Relaxed point defects in GaAlP2 (R3m)

Each is one defect in a periodic cell, named by the atoms that it adds and removes. Nearby atoms may have rearranged, and its site needn't be the most stable one. Unless it was free, the lattice is the bulk crystal's, which may come from another functional.

One interstitial Ga atom (Al12Ga13P24, charge +3), relaxed in r2SCAN:
49
Lattice="-7.7316 2.2319 -6.3126 -1.9329 -7.8117 -6.3126 -9.6645 1.116 6.3126" pbc="T T T"
P -9.67 -5.583 -10.208
Al -9.654 -3.349 -9.456
P -3.878 -6.67 -7.082
P -13.515 -3.351 -7.089
P -9.667 -3.392 -7.098
P -5.822 -3.357 -7.105
P -7.716 -0.023 -7.084
Ga -11.603 -4.466 -6.29
Ga -7.742 -4.471 -6.272
Ga -15.451 -4.441 -6.293
Ga -19.211 -4.399 -6.21
Ga -9.659 -1.256 -6.203
Ga -13.652 -1.183 -6.234
P -11.574 -4.453 -3.937
P -7.732 -4.464 -3.93
P -3.869 -4.502 -3.927
P -15.49 -4.445 -3.941
P -17.397 -1.146 -3.943
P -13.526 -1.111 -3.909
P -9.668 -1.116 -3.884
P -5.835 -1.099 -3.926
P -11.601 2.232 -3.883
Al -9.656 -5.575 -3.16
Al -13.534 -5.466 -3.214
Al -3.958 -2.285 -3.196
Al -15.457 -2.225 -3.158
Al -5.82 -5.574 -3.139
Al -7.74 -2.253 -3.142
Al -11.601 -2.235 -3.147
Al -13.536 1.117 -3.147
Al -9.666 1.116 -3.138
Al -5.795 1.127 -3.143
Ga -1.925 -1.104 -1.515
P -9.627 -5.559 -0.801
P -11.58 -2.239 -0.771
P -7.733 -2.22 -0.78
P -3.866 -2.236 -0.77
P -13.528 1.141 -0.771
P -9.646 1.124 -0.766
P -5.839 1.135 -0.786
Ga -11.584 0.011 -0.125
Ga -9.645 -3.349 0.018
Ga -7.734 -0.009 0.023
Ga -13.53 -3.212 0.06
Ga -15.347 -0.061 0.06
Ga -3.987 0.071 0.112
P -11.605 -0.004 2.411
P -7.712 0.015 2.376
Al -9.571 -1.174 3.099

One interstitial Ga atom (Al12Ga13P24, charge +1), relaxed in r2SCAN:
49
Lattice="-7.7316 2.2319 -6.3126 -1.9329 -7.8117 -6.3126 -9.6645 1.116 6.3126" pbc="T T T"
P -9.672 -5.587 -10.304
Al -9.656 -3.361 -9.509
P -3.865 -6.699 -7.147
P -13.535 -3.367 -7.108
P -9.662 -3.355 -7.143
P -5.813 -3.361 -7.105
P -7.73 0.001 -7.145
Ga -9.65 -1.129 -6.382
Ga -15.486 -4.468 -6.32
Ga -11.579 -4.467 -6.339
Ga -7.746 -4.476 -6.34
Ga -13.543 -1.125 -6.086
P -15.466 -4.469 -3.965
P -7.766 -4.484 -3.985
P -3.845 -4.47 -4.003
P -11.59 -4.448 -3.976
P -17.401 -1.119 -3.961
P -9.739 -1.089 -4.017
P -5.792 -1.099 -4.001
P -11.61 2.154 -4.017
P -13.559 -1.134 -3.796
Al -3.716 -2.149 -3.293
Al -5.804 -5.711 -3.247
Al -9.683 -5.591 -3.182
Al -13.516 -5.544 -3.193
Al -7.85 -2.172 -3.249
Al -9.65 1.124 -3.203
Al -5.804 1.126 -3.196
Al -15.516 -2.265 -3.14
Al -11.588 -2.254 -3.149
Al -13.542 1.133 -3.15
Ga -5.768 -3.327 -2.333
P -9.671 -5.586 -0.817
P -11.574 -2.23 -0.8
P -7.749 -2.228 -0.795
P -3.857 -2.233 -0.843
P -13.517 1.129 -0.8
P -9.648 1.124 -0.849
P -5.799 1.116 -0.831
Ga -13.522 -3.352 -0.06
Ga -15.462 0.001 -0.059
Ga -11.567 0.015 -0.068
Ga -3.867 0.01 -0.07
Ga -9.675 -3.37 -0.003
Ga -7.723 0.018 -0.026
P -7.713 -0.004 2.337
P -11.491 0.059 2.292
Al -9.624 -1.124 3.121
Ga -9.669 1.113 6.272

One interstitial Ga atom (Al12Ga13P24, charge +2, atomic moments summing to 0.6 μB), relaxed in r2SCAN:
49
Lattice="-7.7316 2.2319 -6.3126 -1.9329 -7.8117 -6.3126 -9.6645 1.116 6.3126" pbc="T T T"
P -9.662 -5.58 -10.304
Al -9.646 -3.36 -9.494
P -3.865 -6.701 -7.137
P -13.531 -3.359 -7.131
P -9.649 -3.36 -7.133
P -5.802 -3.351 -7.114
P -7.735 0.002 -7.137
Ga -9.652 -1.139 -6.391
Ga -15.496 -4.465 -6.328
Ga -11.563 -4.471 -6.342
Ga -7.716 -4.457 -6.339
Ga -13.545 -1.129 -6.092
P -15.46 -4.475 -3.973
P -11.581 -4.45 -3.983
P -7.731 -4.465 -3.96
P -3.87 -4.464 -3.974
P -17.402 -1.112 -3.971
P -9.762 -1.071 -4.026
P -5.799 -1.122 -3.974
P -11.606 2.123 -4.027
P -13.564 -1.137 -3.812
Al -5.801 -5.754 -3.258
Al -7.883 -2.148 -3.259
Al -3.701 -2.14 -3.292
Al -9.677 -5.589 -3.174
Al -13.509 -5.539 -3.186
Al -15.525 -2.27 -3.154
Al -9.636 1.131 -3.195
Al -5.797 1.135 -3.182
Al -11.598 -2.259 -3.148
Al -13.552 1.127 -3.147
Ga -5.776 -3.334 -2.338
P -3.88 -2.244 -0.855
P -9.675 -5.588 -0.818
P -11.582 -2.235 -0.795
P -7.737 -2.229 -0.818
P -13.521 1.125 -0.794
P -9.657 1.118 -0.843
P -5.798 1.133 -0.821
Ga -13.533 -3.35 -0.056
Ga -15.466 -0.003 -0.056
Ga -11.576 0.007 -0.061
Ga -3.878 0.016 -0.08
Ga -9.677 -3.38 -0.013
Ga -7.717 0.032 -0.03
P -7.709 0.004 2.329
P -11.486 0.062 2.299
Al -9.617 -1.122 3.126
Ga -9.671 1.112 6.276

One interstitial Al atom (Al13Ga12P24, charge +3), loosely relaxed in r2SCAN:
49
Lattice="-7.7316 2.2319 -6.3126 -1.9329 -7.8117 -6.3126 -9.6645 1.116 6.3126" pbc="T T T"
P -9.667 -5.581 -10.205
Al -9.652 -3.347 -9.455
P -3.867 -6.693 -7.086
P -13.514 -3.353 -7.088
P -9.665 -3.387 -7.096
P -5.822 -3.358 -7.104
P -7.733 -0.001 -7.087
Ga -11.601 -4.466 -6.29
Ga -7.739 -4.47 -6.273
Ga -15.447 -4.443 -6.291
Ga -19.212 -4.399 -6.207
Ga -13.643 -1.177 -6.245
Ga -9.666 -1.248 -6.205
P -11.569 -4.451 -3.935
P -7.729 -4.463 -3.929
P -3.869 -4.505 -3.93
P -15.486 -4.445 -3.937
P -17.394 -1.142 -3.94
P -13.523 -1.11 -3.915
P -9.667 -1.115 -3.887
P -5.838 -1.098 -3.932
P -11.599 2.231 -3.885
Al -9.652 -5.573 -3.153
Al -13.528 -5.465 -3.216
Al -3.963 -2.287 -3.207
Al -15.453 -2.222 -3.157
Al -5.82 -5.576 -3.137
Al -7.741 -2.252 -3.14
Al -11.6 -2.232 -3.145
Al -13.534 1.116 -3.144
Al -9.665 1.116 -3.134
Al -5.791 1.126 -3.142
Al -1.939 -1.109 -1.525
P -9.627 -5.559 -0.792
P -11.585 -2.244 -0.769
P -7.734 -2.219 -0.779
P -3.863 -2.233 -0.778
P -13.536 1.141 -0.77
P -9.65 1.121 -0.761
P -5.833 1.133 -0.784
Ga -11.594 0.006 -0.113
Ga -9.646 -3.345 0.019
Ga -15.368 -0.056 0.049
Ga -7.733 -0.008 0.024
Ga -13.537 -3.232 0.052
Ga -3.982 0.062 0.112
P -11.603 -0.002 2.422
P -7.709 0.018 2.378
Al -9.568 -1.169 3.099

P in place of one Ga atom (Al12Ga11P25, charge +1, atomic moments summing to 0.5 μB), loosely relaxed in r2SCAN:
48
Lattice="-7.7316 2.2319 -6.3126 -1.9329 -7.8117 -6.3126 -9.6645 1.116 6.3126" pbc="T T T"
P -9.695 -5.6 -10.271
Al -9.669 -3.331 -9.484
P -3.825 -6.746 -7.085
P -13.536 -3.354 -7.104
P -9.65 -3.335 -7.118
P -5.802 -3.348 -7.1
P -7.754 0.071 -7.079
P -19.316 -4.451 -6.304
Ga -15.439 -4.485 -6.293
Ga -11.593 -4.457 -6.325
Ga -7.732 -4.467 -6.314
Ga -13.545 -1.128 -6.309
Ga -9.703 -1.101 -6.299
P -11.597 -4.466 -3.954
P -7.734 -4.465 -3.95
P -15.453 -4.47 -3.924
P -3.879 -4.472 -3.934
P -17.396 -1.103 -3.921
P -13.536 -1.121 -3.946
P -9.674 -1.127 -3.945
P -5.811 -1.125 -3.934
P -11.611 2.228 -3.946
Al -13.504 -5.601 -3.179
Al -9.663 -5.581 -3.194
Al -5.814 -5.587 -3.159
Al -15.459 -2.23 -3.157
Al -11.607 -2.239 -3.166
Al -7.745 -2.243 -3.159
Al -3.874 -2.237 -3.166
Al -13.539 1.11 -3.166
Al -9.701 1.094 -3.159
Al -5.786 1.102 -3.171
P -9.649 -5.575 -0.808
P -11.592 -2.231 -0.795
P -7.739 -2.239 -0.792
P -3.889 -2.242 -0.803
P -13.525 1.118 -0.795
P -9.66 1.119 -0.793
P -5.787 1.119 -0.806
Ga -13.507 -3.325 0.026
Ga -9.672 -3.32 0.023
Ga -15.432 0.01 0.027
Ga -11.591 0.003 -0.007
Ga -7.728 -0.005 -0.011
Ga -3.877 -0.034 0.012
P -11.613 -0.008 2.356
P -7.733 -0.002 2.359
Al -9.671 -1.079 3.135

Ga in place of one P atom (Al12Ga13P23, charge -2), relaxed in r2SCAN:
48
Lattice="-7.7316 2.2319 -6.3126 -1.9329 -7.8117 -6.3126 -9.6645 1.116 6.3126" pbc="T T T"
P -9.695 -5.6 -10.205
Al -9.647 -3.354 -9.472
P -3.889 -6.724 -7.067
P -13.509 -3.352 -7.117
P -9.658 -3.367 -7.107
P -5.751 -3.323 -7.112
P -7.764 -0.006 -7.066
Ga -7.685 -4.439 -6.353
Ga -11.608 -4.465 -6.341
Ga -19.301 -4.447 -6.286
Ga -15.494 -4.412 -6.308
Ga -9.664 -1.143 -6.315
P -11.613 -4.47 -3.992
P -7.72 -4.46 -4.01
P -15.433 -4.474 -3.907
P -3.861 -4.47 -3.941
P -17.389 -1.089 -3.907
P -13.52 -1.113 -3.949
P -9.674 -1.129 -3.939
P -5.799 -1.112 -3.943
P -11.613 2.227 -3.94
Al -9.662 -5.582 -3.21
Al -5.812 -5.574 -3.164
Al -15.456 -2.23 -3.164
Al -7.73 -2.25 -3.165
Al -3.865 -2.234 -3.154
Al -5.793 1.131 -3.161
Al -13.52 -5.583 -3.122
Al -11.599 -2.26 -3.139
Al -13.553 1.126 -3.139
Al -9.681 1.105 -3.135
Ga -9.681 -5.594 -0.84
P -11.568 -2.237 -0.769
P -7.723 -2.215 -0.806
P -3.864 -2.234 -0.784
P -13.516 1.139 -0.77
P -9.697 1.096 -0.778
P -5.812 1.128 -0.796
Ga -13.498 -3.363 -0.01
Ga -9.633 -3.408 0.003
Ga -5.802 -3.352 -0.018
Ga -15.456 0.032 -0.011
Ga -11.639 -0.027 -0.002
Ga -7.737 -0.012 -0.029
Ga -3.891 0.009 -0.004
P -7.743 -0.016 2.32
P -11.602 -0.003 2.382
Al -9.662 -1.109 3.191

Ga in place of one P atom (Al12Ga13P23, charge -1, atomic moments summing to 0.5 μB), relaxed in r2SCAN:
48
Lattice="-7.7316 2.2319 -6.3126 -1.9329 -7.8117 -6.3126 -9.6645 1.116 6.3126" pbc="T T T"
P -9.686 -5.594 -10.26
Al -9.645 -3.361 -9.489
P -3.925 -6.713 -7.088
P -13.473 -3.355 -7.1
P -9.648 -3.376 -7.107
P -5.769 -3.331 -7.101
P -7.774 -0.041 -7.088
Ga -15.432 -4.456 -6.357
Ga -11.573 -4.476 -6.319
Ga -7.694 -4.443 -6.32
Ga -9.679 -1.153 -6.314
P -15.451 -4.466 -3.947
P -11.611 -4.466 -3.941
P -7.714 -4.456 -3.944
P -3.855 -4.468 -3.942
P -17.391 -1.106 -3.947
P -13.53 -1.119 -3.944
P -9.672 -1.125 -3.941
P -5.795 -1.109 -3.944
P -11.608 2.228 -3.942
Al -9.663 -5.584 -3.235
Al -15.467 -2.236 -3.164
Al -3.865 -2.234 -3.154
Al -9.67 1.112 -3.153
Al -5.8 1.135 -3.177
Al -13.547 -5.585 -3.138
Al -5.784 -5.584 -3.149
Al -11.6 -2.234 -3.136
Al -7.726 -2.22 -3.148
Al -13.531 1.111 -3.138
P -11.593 -2.216 -0.775
P -7.705 -2.188 -0.787
P -3.868 -2.237 -0.784
P -13.51 1.109 -0.777
P -9.679 1.105 -0.779
P -5.814 1.143 -0.796
Ga -9.679 -5.591 -0.711
Ga -13.508 -3.361 -0.003
Ga -5.799 -3.354 -0.005
Ga -9.642 -3.33 -0.045
Ga -15.46 0.025 -0.005
Ga -11.621 -0.016 0.002
Ga -7.727 0.021 -0.01
Ga -3.906 0 -0.004
Ga -0.049 -0.027 -0.048
P -11.601 -0.003 2.377
P -7.737 -0.016 2.368
Al -9.676 -1.13 3.174

Al in place of one P atom (Al13Ga12P23, charge -2), relaxed in r2SCAN:
48
Lattice="-7.7316 2.2319 -6.3126 -1.9329 -7.8117 -6.3126 -9.6645 1.116 6.3126" pbc="T T T"
P -9.701 -5.604 -10.191
Al -9.647 -3.353 -9.473
P -3.898 -6.726 -7.061
P -9.655 -3.373 -7.11
P -13.501 -3.349 -7.123
P -5.743 -3.32 -7.117
P -7.771 -0.016 -7.062
Ga -7.675 -4.437 -6.362
Ga -11.606 -4.466 -6.349
Ga -15.463 -4.418 -6.293
Ga -9.669 -1.154 -6.315
Ga -7.74 2.225 -6.262
P -11.621 -4.466 -4.002
P -7.712 -4.455 -4.023
P -13.519 -1.112 -3.953
P -15.427 -4.476 -3.897
P -3.861 -4.47 -3.942
P -17.388 -1.083 -3.895
P -9.675 -1.13 -3.94
P -5.798 -1.112 -3.944
P -11.614 2.227 -3.941
Al -9.659 -5.58 -3.262
Al -5.812 -5.574 -3.168
Al -15.452 -2.227 -3.165
Al -7.731 -2.249 -3.17
Al -3.866 -2.234 -3.152
Al -5.792 1.131 -3.162
Al -13.517 -5.586 -3.114
Al -11.598 -2.26 -3.14
Al -13.553 1.126 -3.139
Al -9.687 1.102 -3.128
Al -9.689 -5.596 -0.821
P -11.568 -2.233 -0.769
P -7.717 -2.208 -0.812
P -3.862 -2.234 -0.784
P -13.514 1.14 -0.769
P -9.704 1.093 -0.774
P -5.814 1.13 -0.799
Ga -13.494 -3.363 -0.009
Ga -9.625 -3.372 0.019
Ga -5.8 -3.35 -0.021
Ga -15.455 0.034 -0.011
Ga -11.644 -0.03 0.002
Ga -7.739 -0.01 -0.037
Ga -3.899 0.009 -0.004
P -7.744 -0.024 2.31
P -11.604 -0.004 2.386
Al -9.663 -1.105 3.197

Al in place of one P atom (Al13Ga12P23, charge -1, atomic moments summing to 0.4 μB), relaxed in r2SCAN:
48
Lattice="-7.7316 2.2319 -6.3126 -1.9329 -7.8117 -6.3126 -9.6645 1.116 6.3126" pbc="T T T"
P -9.694 -5.6 -10.247
Al -9.645 -3.363 -9.488
P -3.934 -6.717 -7.08
P -13.465 -3.352 -7.105
P -9.648 -3.381 -7.109
P -5.76 -3.326 -7.108
P -7.781 -0.05 -7.081
Ga -15.407 -4.46 -6.35
Ga -11.573 -4.479 -6.325
Ga -7.684 -4.437 -6.336
Ga -9.684 -1.162 -6.312
P -7.701 -4.449 -3.962
P -15.448 -4.469 -3.943
P -11.618 -4.462 -3.948
P -3.853 -4.467 -3.942
P -17.39 -1.102 -3.941
P -13.528 -1.118 -3.946
P -9.674 -1.128 -3.939
P -5.794 -1.108 -3.943
P -11.611 2.227 -3.94
Al -9.653 -5.578 -3.307
Al -5.78 -5.585 -3.152
Al -15.464 -2.235 -3.169
Al -7.726 -2.217 -3.152
Al -5.8 1.136 -3.176
Al -13.547 -5.588 -3.129
Al -11.6 -2.233 -3.132
Al -3.867 -2.234 -3.15
Al -13.53 1.109 -3.133
Al -9.676 1.108 -3.145
P -11.596 -2.21 -0.771
P -7.699 -2.182 -0.792
P -3.868 -2.237 -0.781
P -13.508 1.108 -0.772
P -9.686 1.099 -0.774
P -5.815 1.146 -0.796
Al -9.688 -5.592 -0.713
Ga -13.507 -3.362 -0.002
Ga -5.797 -3.353 -0.005
Ga -9.636 -3.299 -0.035
Ga -15.46 0.027 -0.004
Ga -11.627 -0.017 0.01
Ga -7.727 0.022 -0.016
Ga -3.914 0.001 -0.001
Ga -0.074 -0.043 -0.025
P -11.603 -0.004 2.384
P -7.737 -0.024 2.361
Al -9.678 -1.128 3.183

P in place of one Al atom (Al23Ga24P49, charge +2), relaxed in r2SCAN:
96
Lattice="3.8658 -2.2319 -12.6252 -3.8658 -11.1596 -6.3126 -11.5974 6.6957 0" pbc="T T T"
P -5.808 -10.035 -16.591
P -1.935 -10.036 -16.571
P -11.599 -6.693 -16.576
P -7.727 -6.698 -16.598
P -3.863 -6.676 -16.564
P -9.664 -3.34 -16.569
Al -3.858 -11.161 -15.796
Al -0.002 -11.154 -15.811
Al -9.665 -7.81 -15.82
Al -5.79 -7.804 -15.801
Al -1.932 -7.802 -15.791
Al -7.735 -4.454 -15.791
P -9.649 -7.816 -13.44
P -5.793 -7.819 -13.429
P -1.938 -7.803 -13.423
P -7.749 -4.482 -13.399
P -3.879 -4.468 -13.41
P -0.009 -4.465 -13.421
P -11.601 -4.447 -13.435
P -9.673 -1.114 -13.417
P -5.814 -1.14 -13.405
P -1.935 -1.132 -13.407
P -7.755 2.238 -13.412
Ga -13.501 -5.594 -12.679
Ga -9.706 -5.598 -12.671
Ga -5.856 1.087 -12.661
Ga -7.716 -8.933 -12.638
Ga -3.856 -8.927 -12.628
Ga -0.009 -8.912 -12.637
Ga -5.805 -5.594 -12.622
Ga -1.939 -5.577 -12.621
Ga 1.91 -5.585 -12.621
Ga -7.762 -2.244 -12.616
Ga -3.871 -2.245 -12.615
Ga 0.01 -2.244 -12.62
P -3.84 -8.958 -10.257
P -7.707 -8.94 -10.264
P -5.834 -5.591 -10.252
P -1.952 -5.58 -10.254
P -11.598 -2.213 -10.266
P -3.878 -2.24 -10.253
P -0.004 -2.231 -10.258
P -9.667 1.114 -10.256
P -5.791 1.116 -10.289
P -13.422 -5.639 -10.225
P -9.767 -5.64 -10.216
P -7.756 -2.259 -10.243
Al -5.771 -10.056 -9.464
P -11.595 -6.692 -9.45
Al -3.875 -6.712 -9.472
Al -0.011 -6.675 -9.472
Al -5.807 -3.357 -9.464
Al -1.938 -3.349 -9.479
Al 1.93 -3.347 -9.496
Al -7.737 0.002 -9.479
Al -3.865 -0.006 -9.488
Al -7.729 -6.745 -9.44
Al -13.488 -3.326 -9.445
Al -9.707 -3.321 -9.437
P -11.6 -6.691 -7.193
P -7.718 -6.684 -7.091
P -3.87 -6.684 -7.106
P -13.546 -3.328 -7.096
P -9.651 -3.32 -7.087
P -5.803 -3.335 -7.097
P -1.941 -3.346 -7.11
P -11.602 0.008 -7.104
P -7.723 0.027 -7.086
P -3.855 0.002 -7.115
P 0.007 -0.003 -7.093
P -9.679 3.345 -7.12
Ga -7.732 2.282 -6.36
Ga -3.875 -11.153 -6.312
Ga -9.613 -7.84 -6.338
Ga -5.782 -7.814 -6.308
Ga -1.939 -7.785 -6.308
Ga -3.869 -4.455 -6.308
Ga -0.016 -4.461 -6.325
Ga -11.6 -4.395 -6.344
Ga -7.722 -4.45 -6.3
Ga -9.666 -1.079 -6.303
Ga -5.787 -1.102 -6.312
Ga -1.927 -1.122 -6.315
P -11.609 2.226 -3.954
P -3.873 -4.444 -3.942
P -9.652 -1.08 -3.931
P -5.804 -1.079 -3.942
P -1.892 -1.118 -3.944
P -7.727 2.357 -3.908
Al -1.952 -5.575 -3.16
Al -7.725 -2.215 -3.151
Al -3.853 -2.212 -3.161
Al -9.703 1.143 -3.13
Al -5.753 1.14 -3.131
Al -11.593 4.421 -3.135
P -1.937 1.118 -0.787

P in place of one Ga atom (Al24Ga23P49, charge +2), relaxed in r2SCAN:
96
Lattice="3.8658 -2.2319 -12.6252 -3.8658 -11.1596 -6.3126 -11.5974 6.6957 0" pbc="T T T"
Ga -5.776 -10.054 -18.923
P -11.597 -6.69 -16.684
P -5.8 -10.04 -16.562
P -1.942 -10.028 -16.553
P -3.866 -6.686 -16.563
P -7.72 -6.686 -16.549
P -9.652 -3.324 -16.544
Al -3.874 -11.151 -15.78
Al 0.001 -11.105 -15.807
Al -9.622 -7.834 -15.801
Al -5.782 -7.814 -15.776
Al -1.934 -7.788 -15.777
Al -7.719 -4.451 -15.769
P -9.679 -7.801 -13.428
P -5.803 -7.804 -13.413
P -1.938 -7.804 -13.411
P -11.596 -4.471 -13.435
P -0.02 -4.467 -13.422
P -7.73 -4.447 -13.407
P -3.878 -4.447 -13.412
P -9.655 -1.083 -13.399
P -5.808 -1.086 -13.411
P -1.905 -1.115 -13.415
P -7.732 2.349 -13.376
Ga -7.725 -8.929 -12.629
Ga -3.87 -8.923 -12.639
Ga -0.009 -8.919 -12.624
Ga -9.658 -5.572 -12.63
Ga -5.8 -5.573 -12.621
Ga -1.958 -5.576 -12.616
Ga 1.882 -5.556 -12.586
Ga -0.014 -2.275 -12.59
Ga -7.73 -2.219 -12.609
Ga -3.858 -2.219 -12.615
Ga -5.754 1.133 -12.588
P -3.864 -8.913 -10.265
P -13.512 -5.586 -10.274
P -9.656 -5.589 -10.26
P -5.799 -5.571 -10.254
P -1.937 -5.579 -10.251
P -3.871 -2.233 -10.25
P -7.718 -8.933 -10.238
P -11.613 -2.249 -10.232
P -7.745 -2.235 -10.243
P -0.014 -2.226 -10.242
P -9.676 1.096 -10.236
P -5.799 1.105 -10.239
Al -5.766 -10.059 -9.512
Al -1.968 -10.065 -9.508
Al -11.58 -6.702 -9.479
Al -7.718 -6.697 -9.474
Al -3.872 -6.683 -9.48
Al -0.026 -6.709 -9.459
Al -9.671 -3.364 -9.467
Al -1.95 -3.353 -9.465
Al 1.892 -3.372 -9.498
Al -5.805 -3.345 -9.467
Al -7.734 -0.013 -9.459
Al -3.853 -0.01 -9.464
P -7.717 -6.717 -7.102
P -3.873 -6.673 -7.107
P -13.629 -3.401 -7.059
P -9.696 -3.354 -7.096
P -5.817 -3.343 -7.099
P -1.939 -3.345 -7.1
P -11.62 -0.023 -7.085
P -7.744 -0.008 -7.096
P -3.873 0.003 -7.101
P -0.007 0.004 -7.105
P -9.654 3.35 -7.126
P -3.869 -11.153 -6.314
Ga -5.767 -7.775 -6.275
Ga -1.978 -7.772 -6.268
Ga -11.589 -4.51 -6.272
Ga -7.737 -4.473 -6.302
Ga -0.009 -4.458 -6.313
Ga -3.878 -4.438 -6.304
Ga -9.673 -1.121 -6.296
Ga -5.803 -1.114 -6.308
Ga -1.938 -1.112 -6.326
Ga 1.927 -1.112 -6.338
Ga -7.732 2.225 -6.317
P -1.94 -1.119 -3.952
P -3.866 -4.457 -3.939
P -9.667 -1.101 -3.93
P -5.803 -1.117 -3.941
P -7.717 2.234 -3.947
P -11.587 2.258 -3.921
Al -7.734 -2.223 -3.155
Al -3.875 -2.229 -3.169
Al 0.005 -2.186 -3.197
Al -9.651 1.133 -3.156
Al -5.788 1.109 -3.162
Al -1.931 -5.545 -3.146
P -1.842 1.064 -0.752
P -7.712 4.454 -0.791
